Relaxed point defects in SrTe4Sn2Li2 (R-3m)

Each is one defect in a periodic cell, named by the atoms that it adds and removes. Nearby atoms may have rearranged, and its site needn't be the most stable one. Unless it was free, the lattice is the bulk crystal's, which may come from another functional.

One interstitial H atom (HLi14Sn14Sr7Te28, charge +1), loosely relaxed in r2SCAN:
64
Lattice="-11.5364 3.9963 0 -2.3073 11.989 0 0 -5.3284 -15.0977" pbc="T T T"
Te -9.229 -0.021 -13.102
Te -4.625 -0.013 -13.111
Te -11.538 3.968 -13.124
Te -6.918 3.993 -13.117
Te -2.301 3.987 -13.116
Te -9.264 8.001 -13.105
Te -4.64 7.984 -13.108
Sn -11.574 1.441 -11.359
Sn -11.337 9.189 -11.4
Sn -6.938 1.274 -11.304
Sn -2.36 1.382 -11.316
Sn -4.761 5.255 -11.344
Sn -6.874 9.36 -11.315
Sn -9.26 5.243 -11.245
Te -2.315 -1.314 -9.464
Te -9.248 2.638 -9.457
Te -4.632 2.631 -9.458
Te -11.534 6.627 -9.459
Te -6.979 6.595 -9.463
Te -9.233 10.622 -9.458
Te -2.336 6.614 -9.333
Li -4.627 -0.018 -8.518
Li -6.929 3.95 -8.507
Li -2.312 3.906 -8.493
Li -11.529 3.98 -8.504
Li -9.246 7.965 -8.508
Li -4.907 8.123 -8.528
Li -11.503 11.971 -8.492
H -3.28 7.135 -7.962
Li -2.299 -1.328 -6.608
Li -4.626 2.647 -6.619
Li -9.248 2.666 -6.615
Li -6.938 6.612 -6.611
Li -11.523 6.652 -6.611
Li -9.218 10.636 -6.61
Li -2.236 6.614 -6.28
Te -4.613 -0.008 -5.699
Te -2.304 3.939 -5.688
Te -11.539 3.995 -5.69
Te -6.927 3.968 -5.693
Te -9.217 7.979 -5.697
Te -4.627 7.979 -5.742
Te -11.491 12.004 -5.691
Sn -6.916 1.311 -3.857
Sn -2.308 1.303 -3.846
Sn -9.225 5.318 -3.847
Sn -4.646 5.279 -3.831
Sn -11.508 9.272 -3.813
Sn -6.922 9.306 -3.849
Sn -2.282 9.339 -3.827
Te -2.311 6.627 -2.05
Te -9.248 2.631 -2.041
Te -4.636 2.646 -2.027
Te -11.545 6.633 -2.028
Te -6.919 6.637 -2.037
Te -9.226 10.613 -2.026
Te -4.619 10.62 -2.029
Sr -11.57 11.958 -0.052
Sr -6.911 11.963 -0.053
Sr -6.941 4.016 -0.047
Sr -2.318 3.98 -0.041
Sr -9.225 7.948 -0.041
Sr -4.603 7.962 -0.043
Sr -2.32 11.967 -0.017

One interstitial H atom (HLi14Sn14Sr7Te28, charge -1), relaxed in r2SCAN:
64
Lattice="-11.5364 3.9963 0 -2.3073 11.989 0 0 -5.3284 -15.0977" pbc="T T T"
Sr -9.229 2.656 -15.06
Sr -6.767 -1.413 -15.015
Sr -2.455 -1.419 -15.013
Sr -6.926 6.825 -15.017
H -4.611 -2.665 -14.045
Te -9.141 -0.025 -13.104
Te -11.591 3.945 -13.107
Te -2.286 3.994 -13.103
Te -6.948 4.076 -13.104
Te -4.362 7.854 -13.053
Te -4.618 0.275 -13.037
Te -9.48 7.864 -13.04
Sn -4.608 -2.665 -12.075
Sn -6.956 1.331 -11.188
Sn -2.253 1.349 -11.23
Sn -11.533 1.359 -11.192
Sn -9.212 5.311 -11.187
Sn -4.617 5.268 -11.223
Sn -11.573 9.356 -11.218
Te -2.235 -1.322 -9.44
Te -4.594 2.618 -9.352
Te -6.946 6.577 -9.433
Te -2.373 6.652 -9.365
Te -9.293 10.689 -9.426
Te -9.225 2.647 -9.333
Te -11.508 6.675 -9.35
Li -4.6 -0.104 -8.585
Li -9.159 8.037 -8.554
Li -4.7 8.025 -8.571
Li -11.536 3.99 -8.474
Li -6.905 3.989 -8.479
Li -2.297 3.987 -8.473
Li -11.558 11.955 -8.476
Li -2.263 -1.301 -6.651
Li -9.229 2.659 -6.554
Li -4.609 2.659 -6.563
Li -6.935 6.648 -6.638
Li -11.511 6.68 -6.563
Li -2.356 6.682 -6.584
Li -9.269 10.696 -6.634
Te -4.596 -0.033 -5.718
Te -6.931 4.01 -5.658
Te -2.283 4.024 -5.664
Te -9.203 8.03 -5.674
Te -4.634 8.049 -5.698
Te -11.511 3.997 -5.646
Te -11.586 11.984 -5.646
Sn -6.919 1.303 -3.84
Sn -2.288 1.333 -3.84
Sn -9.201 5.34 -3.791
Sn -4.642 5.34 -3.84
Sn -11.545 9.327 -3.796
Sn -6.919 9.349 -3.841
Sn -2.328 9.334 -3.836
Te -4.625 2.656 -2.151
Te -9.147 2.628 -2.009
Te -6.926 6.618 -1.979
Te -2.373 6.594 -1.995
Te -11.572 6.663 -1.98
Te -9.207 10.664 -1.978
Te -4.637 10.738 -1.985
Sr -11.427 3.957 -0.023
Sr -4.642 8.105 -0.024
Sr -11.613 11.909 -0.03

One interstitial H atom (HLi14Sn14Sr7Te28, atomic moments summing to 0.6 μB), loosely relaxed in r2SCAN:
64
Lattice="-11.5364 3.9963 0 -2.3073 11.989 0 0 -5.3284 -15.0977" pbc="T T T"
Te -9.153 7.928 -13.168
Te -9.22 -0.006 -13.124
Te -4.617 -0.026 -13.115
Te -11.534 3.967 -13.107
Te -6.899 3.976 -13.112
Te -2.331 3.983 -13.109
Te -4.607 7.965 -13.118
Sn -6.932 1.284 -11.294
Sn -2.327 1.317 -11.292
Sn -11.544 1.361 -11.312
Sn -9.243 5.328 -11.303
Sn -4.669 5.274 -11.33
Sn -11.571 9.333 -11.29
Sn -6.953 9.291 -11.339
Te -2.18 6.539 -9.457
Te -11.537 6.625 -9.462
Te -6.95 6.609 -9.453
Te -9.228 10.612 -9.462
Te -2.298 -1.342 -9.449
Te -9.231 2.624 -9.448
Te -4.623 2.624 -9.447
Li -4.623 -0.04 -8.527
Li -2.303 3.912 -8.503
Li -11.526 3.973 -8.524
Li -6.927 3.955 -8.519
Li -9.241 7.959 -8.528
Li -4.814 8.074 -8.471
Li -11.493 11.961 -8.512
H -3.376 7.187 -7.946
Li -2.302 -1.306 -6.618
Li -9.236 2.649 -6.621
Li -4.624 2.648 -6.614
Li -6.952 6.626 -6.614
Li -11.537 6.659 -6.623
Li -9.225 10.64 -6.626
Li -2.336 6.666 -6.484
Te -4.618 -0.01 -5.694
Te -11.529 3.997 -5.696
Te -6.926 3.979 -5.692
Te -2.317 3.981 -5.691
Te -9.231 7.987 -5.695
Te -11.524 11.979 -5.698
Te -4.719 8.045 -5.627
Sn -2.313 1.326 -3.855
Sn -6.885 9.283 -3.861
Sn -6.929 1.287 -3.838
Sn -9.233 5.317 -3.848
Sn -4.636 5.289 -3.825
Sn -11.515 9.313 -3.82
Sn -2.309 9.333 -3.814
Te -9.248 2.633 -2.025
Te -4.625 2.644 -2.031
Te -11.543 6.633 -2.029
Te -6.935 6.622 -2.019
Te -2.316 6.642 -2.032
Te -9.273 10.65 -1.996
Te -4.606 10.629 -2.025
Sr -6.898 11.955 -0.053
Sr -6.917 3.961 -0.019
Sr -2.318 3.971 -0.031
Sr -9.236 7.979 -0.025
Sr -4.615 7.95 -0.036
Sr -11.555 11.97 -0.005
Sr -13.841 15.975 -0.022
